Relaxed structures from a DFT study of a regular Si-Si bond near the interface of nitrided SiO2 on Si(001)

They can include metastable forms and reference structures, such as a clean host or a free molecule. Learned potentials proposed many of the starting structures, and made any amorphous part.

A reaction's end (FH6N9O79Si169), relaxed in HSE06:
264
Lattice="12.1738 0 0 0 12.1738 0 0.1774 0.0424 29.7856" pbc="T T T"
O 0.736 5.749 0.159
O 4.875 9.831 0.188
O 7.215 2.588 0.335
Si 10.701 11.728 0.344
Si 1.611 0.294 0.377
Si 8.763 3.043 0.576
Si 4.02 5.373 0.577
Si 10.766 7.878 0.615
Si 6.367 10.359 0.626
Si 5.78 1.912 0.68
O 1.285 3.396 0.665
Si 3.424 9.271 0.731
Si 8.494 6.988 0.751
Si 0.07 6.335 1.577
Si 9.793 1.256 1.751
Si 1.409 2.2 1.772
Si 10.943 9.878 1.818
Si 4.854 3.659 1.921
Si 8.612 4.957 1.905
Si 3.753 7.285 1.891
Si 7.35 8.638 1.919
Si 6.102 0.032 2.014
Si 2.421 10.932 1.968
Si 11.641 1.838 3.119
Si 10.559 5.438 3.104
Si 1.836 6.754 3.138
Si 8.026 0.612 3.228
Si 6.737 4.32 3.212
Si 3.08 2.964 3.267
Si 5.557 7.913 3.254
Si 9.168 9.284 3.254
Si 0.598 10.301 3.252
Si 4.238 11.639 3.308
Si 0.037 0.021 4.54
Si 7.38 2.471 4.543
Si 11.057 3.647 4.535
Si 2.43 4.881 4.495
Si 9.857 7.327 4.452
Si 6.148 6.103 4.611
Si 1.252 8.506 4.595
Si 4.898 9.758 4.575
Si 3.702 1.241 4.701
Si 8.579 11.025 4.669
Si 9.208 3.078 5.897
Si 0.664 4.275 5.921
Si 4.27 5.486 5.888
Si 8.028 6.721 5.873
Si 11.602 7.917 5.925
Si 3.088 9.132 5.933
Si 6.723 10.377 5.945
Si 1.837 0.617 5.962
Si 5.576 1.858 5.957
Si 10.431 11.61 5.967
Si 6.143 0.021 7.311
Si 9.807 1.267 7.29
Si 1.263 2.467 7.298
Si 4.918 3.689 7.281
Si 8.603 4.908 7.266
Si 0.048 6.1 7.281
Si 3.694 7.3 7.281
Si 7.376 8.531 7.257
Si 11.022 9.751 7.29
Si 2.475 10.954 7.291
Si 7.987 0.627 8.639
Si 3.095 3.069 8.648
Si 6.754 4.313 8.622
Si 10.41 5.514 8.649
Si 1.872 6.705 8.65
Si 5.54 7.912 8.618
Si 9.185 9.148 8.635
Si 4.303 11.579 8.641
Si 11.62 1.868 8.659
Si 0.672 10.335 8.659
Si 3.688 1.231 9.988
Si 7.371 2.469 9.96
Si 11.033 3.704 10.005
Si 2.509 4.901 10.024
Si 6.154 6.121 10.02
Si 9.79 7.334 10.018
Si 1.263 8.511 10.033
Si 4.905 9.734 9.982
Si 8.583 10.967 9.993
Si 0.066 12.186 9.977
Si 5.533 1.854 11.293
Si 9.195 3.095 11.318
Si 6.738 10.342 11.32
Si 10.428 11.568 11.328
Si 1.875 0.605 11.359
Si 0.685 4.288 11.379
Si 4.329 5.542 11.4
Si 7.977 6.718 11.395
Si 11.602 7.93 11.401
Si 3.09 9.127 11.383
Si 9.844 1.259 12.609
Si 6.092 12.18 12.618
Si 1.316 2.445 12.708
Si 4.988 3.676 12.674
Si 8.594 4.872 12.741
Si 7.345 8.553 12.735
Si 2.427 10.939 12.737
Si 12.218 6.095 12.751
Si 3.716 7.362 12.816
Si 11.004 9.778 12.753
Si 7.968 0.657 13.838
Si 11.651 1.816 14.027
Si 3.192 3.057 14.012
Si 4.282 11.55 14.014
Si 6.776 4.248 14.102
Si 10.422 5.413 14.126
Si 1.832 6.744 14.13
Si 9.165 9.182 14.085
Si 5.573 7.977 14.185
Si 0.616 10.362 14.186
Si 7.421 2.354 15.341
Si 2.523 4.857 15.349
Si 8.54 11.131 15.29
Si 3.769 1.213 15.353
Si 9.789 7.293 15.367
Si 12.192 0.061 15.519
Si 11.053 3.557 15.486
Si 6.169 6.048 15.482
Si 4.966 9.881 15.534
Si 1.185 8.53 15.585
Si 5.766 1.272 16.593
Si 1.884 0.917 16.716
Si 9.37 2.405 16.664
Si 0.896 3.869 16.695
Si 4.172 5.829 16.707
Si 7.93 6.976 16.716
Si 6.628 11.218 16.668
Si 10.118 12.184 16.679
Si 3.193 8.897 16.793
Si 11.379 8.081 16.87
H 10.799 9.453 16.933
O 3.718 7.367 17.007
O 7.239 8.483 17.008
O 1.487 2.429 17.213
H 5.586 1.829 17.96
O 0.716 4.864 17.968
O 2.33 12.149 17.988
O 8.993 3.217 18.081
O 4.231 5.176 18.203
N 9.96 11.332 18.224
N 7.188 10.803 18.333
N 3.012 9.492 18.438
O 0.42 10.475 18.384
Si 7.039 9.101 18.508
Si 1.963 10.801 18.808
F 11.585 1.694 19.002
Si 8.415 6.685 19.011
O 5.569 8.749 19.036
Si 8.473 11.665 19.072
Si 11.194 7.461 19.221
Si 11.186 10.549 19.175
O 8.212 1.091 19.282
O 8.13 8.276 19.4
Si 8.388 2.698 19.491
Si 0.843 5.224 19.535
O 7.166 5.825 19.546
H 11.569 0.962 19.599
Si 4.07 8.742 19.605
Si 3.814 5.594 19.718
N 9.956 6.21 19.665
O 0.437 6.798 19.693
O 6.91 3.276 19.881
O 3.72 7.196 19.934
N 10.964 9.015 20.041
O 2.347 4.99 20.068
O 11.893 4.377 20.324
O 1.972 11.05 20.404
O 11.328 11.708 20.361
Si 6.55 4.72 20.537
O 8.759 11.141 20.588
Si 10.367 4.806 20.703
O 4.954 4.923 20.656
N 9.386 3.314 20.786
O 4.03 9.617 20.974
Si 10.065 11.671 21.407
Si 2.908 10.58 21.637
Si 10.731 9.014 21.777
O 7.32 4.979 21.942
O 9.834 0.909 22.044
O 9.418 8.207 22.243
Si 9.305 2.407 22.291
O 10.469 5.338 22.253
O 3.471 11.935 22.306
O 10.493 10.504 22.401
O 12.029 8.478 22.581
O 2.141 9.719 22.754
O 7.851 2.218 23.021
O 5.835 0.507 23.077
O 10.379 3.001 23.325
Si 7.037 5.641 23.385
Si 10.976 4.482 23.536
O 5.44 5.545 23.469
O 7.441 7.202 23.537
Si 4.303 0.31 23.563
O 0.409 4.442 23.628
Si 0.93 9.116 23.613
Si 8.737 8.166 23.722
Si 6.979 1.223 23.978
O 2.888 5.252 24.008
O 3.841 1.756 24.161
O 8.375 9.643 24.311
O 7.773 4.771 24.538
O 7.905 0.065 24.569
Si 4.365 5.434 24.636
O 1.399 7.923 24.592
O 0.351 10.283 24.557
Si 1.567 4.651 24.722
H 9.667 7.537 24.653
O 4.166 11.387 24.745
O 10.348 5.019 24.919
O 10.27 11.434 25.084
O 6.176 1.957 25.218
Si 8.715 10.989 25.162
Si 4.62 2.457 25.43
O 4.656 4.077 25.47
O 4.52 6.783 25.513
O 1.883 3.31 25.556
Si 8.95 4.63 25.647
Si 11.643 10.909 25.741
O 1.103 5.667 25.865
O 5.349 9.386 25.914
Si 0.881 7.235 25.962
O 11.484 7.423 26.24
Si 4.353 10.655 26.156
O 9.034 3.14 26.271
Si 5.249 7.859 26.48
O 0.323 12.043 26.5
O 2.974 10.011 26.726
O 8.354 10.772 26.72
O 6.72 7.36 26.839
N 3.775 2.057 26.901
O 8.682 5.645 26.851
O 11.243 9.861 26.895
Si 2.286 2.935 27.081
O 1.672 7.807 27.232
O 9.201 8.181 27.255
Si 10.796 8.389 27.329
O 4.837 11.757 27.257
O 10.794 1.505 27.488
Si 8.134 7 27.504
Si 9.387 2.27 27.6
O 1.152 2.009 27.716
Si 2.853 8.746 27.74
Si 12.232 0.845 27.767
H 7.266 1.346 27.811
O 4.268 7.946 27.766
N 8.23 1.05 27.871
Si 4.205 0.86 28.056
O 2.326 4.231 28.075
Si 8.443 11.552 28.137
O 11.318 8.09 28.813
O 9.528 3.31 28.852
O 9.866 11.338 28.906
O 2.945 0.439 28.985
O 5.342 1.488 29.02
O 7.952 6.78 29.078
O 7.308 10.853 29.051
H 5.099 5.619 29.199
O 2.565 9.189 29.251
N 0.209 0.118 29.353
Si 2.08 4.685 29.629

A reaction's end (FH6N9O79Si169), relaxed in HSE06:
264
Lattice="12.1738 0 0 0 12.1738 0 0.1774 0.0424 29.7856" pbc="T T T"
O 0.742 5.752 0.156
O 4.878 9.83 0.186
O 7.221 2.586 0.338
Si 10.705 11.727 0.345
Si 1.617 0.292 0.378
Si 8.768 3.044 0.579
Si 4.027 5.372 0.575
Si 10.77 7.88 0.619
Si 6.371 10.36 0.623
Si 5.785 1.91 0.679
O 1.289 3.4 0.669
Si 3.428 9.27 0.729
Si 8.5 6.987 0.756
Si 0.076 6.334 1.575
Si 9.799 1.254 1.751
Si 1.416 2.198 1.77
Si 10.946 9.878 1.823
Si 4.861 3.657 1.919
Si 8.619 4.955 1.909
Si 3.759 7.283 1.889
Si 7.355 8.639 1.918
Si 6.106 0.03 2.012
Si 2.425 10.928 1.968
Si 11.649 1.831 3.117
Si 10.569 5.433 3.104
Si 1.843 6.749 3.136
Si 8.032 0.604 3.225
Si 6.744 4.313 3.212
Si 3.088 2.959 3.264
Si 5.563 7.908 3.252
Si 9.172 9.279 3.257
Si 0.603 10.294 3.252
Si 4.243 11.63 3.305
Si 0.043 0.014 4.539
Si 7.387 2.462 4.539
Si 11.067 3.639 4.533
Si 2.439 4.875 4.493
Si 9.866 7.319 4.452
Si 6.157 6.096 4.609
Si 1.258 8.499 4.595
Si 4.904 9.75 4.574
Si 3.708 1.232 4.694
Si 8.583 11.019 4.67
Si 5.583 1.842 5.948
Si 9.217 3.065 5.892
Si 0.676 4.263 5.92
Si 4.28 5.476 5.885
Si 8.038 6.71 5.871
Si 11.611 7.906 5.927
Si 3.094 9.123 5.931
Si 6.727 10.367 5.945
Si 1.845 0.61 5.957
Si 10.437 11.6 5.965
Si 6.148 0.01 7.311
Si 9.815 1.255 7.288
Si 1.273 2.454 7.299
Si 4.923 3.669 7.269
Si 8.611 4.892 7.26
Si 0.06 6.085 7.28
Si 3.703 7.29 7.277
Si 7.385 8.52 7.253
Si 11.029 9.741 7.29
Si 2.484 10.949 7.285
Si 7.995 0.611 8.635
Si 3.11 3.051 8.648
Si 6.759 4.284 8.605
Si 10.42 5.493 8.642
Si 1.888 6.684 8.648
Si 5.55 7.902 8.612
Si 9.192 9.134 8.634
Si 4.308 11.571 8.643
Si 11.628 1.854 8.657
Si 0.683 10.33 8.651
Si 3.699 1.219 10
Si 7.379 2.449 9.957
Si 11.04 3.686 10.006
Si 2.524 4.877 10.028
Si 6.147 6.088 9.99
Si 9.797 7.311 10.005
Si 1.284 8.503 10.011
Si 4.924 9.728 9.978
Si 8.591 10.954 9.995
Si 0.074 12.174 9.977
Si 5.553 1.833 11.304
Si 9.201 3.071 11.318
Si 6.748 10.34 11.332
Si 10.437 11.553 11.328
Si 1.877 0.597 11.366
Si 0.695 4.264 11.378
Si 4.348 5.512 11.405
Si 7.966 6.67 11.351
Si 11.623 7.922 11.365
Si 3.111 9.105 11.367
Si 9.852 1.24 12.618
Si 1.31 2.428 12.733
Si 5.019 3.651 12.691
Si 8.585 4.85 12.728
Si 12.248 6.101 12.714
Si 7.321 8.488 12.678
Si 11.013 9.748 12.731
Si 2.454 10.918 12.713
Si 6.126 12.182 12.659
Si 3.726 7.338 12.807
Si 8.015 0.644 13.901
Si 3.208 3.036 14.012
Si 9.15 9.071 13.994
Si 4.287 11.541 14.018
Si 11.628 1.809 14.063
Si 6.81 4.204 14.142
Si 10.434 5.445 14.05
Si 1.849 6.718 14.124
Si 0.648 10.322 14.144
Si 5.577 7.948 14.177
Si 8.47 10.946 15.199
Si 3.779 1.203 15.367
Si 7.521 2.347 15.449
Si 11.089 3.665 15.431
Si 2.567 4.84 15.351
Si 9.786 7.26 15.359
Si 6.182 6.03 15.49
Si 4.957 9.855 15.523
Si 12.227 12.176 15.479
Si 1.197 8.504 15.572
H 9.481 0.938 16.459
Si 10.163 11.736 16.544
Si 5.791 1.254 16.598
Si 6.614 11.187 16.645
Si 1.873 0.908 16.722
Si 0.914 3.881 16.671
Si 4.193 5.822 16.724
Si 7.927 6.971 16.725
Si 11.385 8.063 16.848
Si 3.191 8.884 16.791
H 10.819 9.445 16.844
Si 9.451 2.81 16.87
O 3.724 7.358 17.012
O 7.263 8.494 17.007
O 1.412 2.407 17.21
F 10.59 2.148 17.867
O 0.736 4.879 17.943
H 5.578 1.743 17.985
O 2.302 12.154 18.003
O 8.656 3.588 18.111
O 4.237 5.177 18.226
N 9.964 11.257 18.203
N 7.201 10.825 18.308
N 3.015 9.5 18.426
O 0.416 10.435 18.384
Si 7.053 9.119 18.507
Si 1.949 10.793 18.811
Si 8.385 6.671 19.019
O 5.573 8.777 19.018
Si 8.486 11.732 19.012
O 8.244 1.19 19.1
Si 11.169 7.47 19.223
Si 11.196 10.551 19.203
O 8.112 8.267 19.409
Si 8.289 2.787 19.487
Si 0.83 5.23 19.514
O 7.149 5.8 19.569
Si 4.077 8.762 19.596
Si 3.799 5.616 19.731
N 9.939 6.216 19.653
O 0.412 6.798 19.68
O 3.713 7.22 19.924
O 6.816 3.247 20.017
N 10.942 9.01 20.047
O 2.329 5.011 20.067
O 11.87 4.358 20.267
O 1.964 11.034 20.407
O 11.327 11.7 20.353
Si 6.511 4.737 20.596
O 8.727 11.278 20.551
Si 10.355 4.811 20.678
O 4.919 4.97 20.706
N 9.355 3.336 20.762
O 4.039 9.631 20.968
Si 10.07 11.718 21.374
Si 2.905 10.575 21.639
Si 10.694 9.035 21.779
O 9.86 0.944 22.048
O 7.312 5.02 21.977
O 10.492 5.353 22.221
Si 9.292 2.425 22.273
O 9.396 8.205 22.255
O 3.459 11.932 22.312
O 10.412 10.524 22.378
O 11.998 8.519 22.587
O 2.145 9.702 22.752
O 7.835 2.226 22.998
O 5.829 0.506 23.077
O 10.347 3.037 23.315
Si 7.026 5.665 23.425
Si 10.968 4.505 23.521
O 5.428 5.568 23.494
Si 4.297 0.307 23.564
O 0.4 4.444 23.629
O 7.431 7.222 23.59
Si 0.917 9.13 23.611
Si 8.731 8.186 23.741
Si 6.974 1.234 23.966
O 2.876 5.259 24.018
O 3.834 1.754 24.164
O 8.368 9.666 24.318
O 0.359 10.311 24.55
O 7.909 0.089 24.567
O 7.755 4.78 24.568
O 1.366 7.93 24.593
Si 1.554 4.653 24.728
Si 4.349 5.441 24.653
H 9.674 7.571 24.668
O 4.166 11.383 24.747
O 10.335 5.054 24.897
O 10.274 11.454 25.084
O 6.173 1.97 25.208
Si 8.718 11.012 25.16
Si 4.616 2.458 25.429
O 4.641 4.078 25.475
O 4.501 6.783 25.539
O 1.873 3.312 25.561
Si 8.957 4.647 25.651
Si 11.645 10.923 25.737
O 1.089 5.67 25.869
O 5.348 9.383 25.922
Si 0.866 7.239 25.966
Si 4.354 10.654 26.159
O 9.058 3.157 26.274
O 11.471 7.419 26.26
Si 5.245 7.859 26.494
O 0.328 12.05 26.505
O 2.974 10.014 26.731
O 8.357 10.791 26.718
N 3.774 2.055 26.902
O 8.7 5.66 26.86
O 6.715 7.354 26.851
O 11.243 9.866 26.882
Si 2.287 2.937 27.083
O 1.67 7.81 27.23
O 9.192 8.2 27.273
Si 10.789 8.403 27.336
O 4.84 11.758 27.257
O 10.801 1.511 27.497
Si 8.134 7.007 27.513
Si 9.397 2.281 27.603
O 1.158 2.011 27.729
Si 2.848 8.749 27.743
Si 12.238 0.848 27.773
H 7.273 1.36 27.81
O 4.266 7.954 27.782
N 8.237 1.063 27.872
Si 4.208 0.86 28.055
O 2.331 4.234 28.075
Si 8.447 11.564 28.137
O 11.319 8.114 28.82
O 9.535 3.318 28.858
O 9.87 11.343 28.906
O 2.952 0.434 28.988
O 5.346 1.49 29.018
O 7.951 6.778 29.087
O 7.312 10.861 29.05
H 5.106 5.617 29.198
O 2.559 9.191 29.255
N 0.214 0.116 29.357
Si 2.086 4.686 29.629
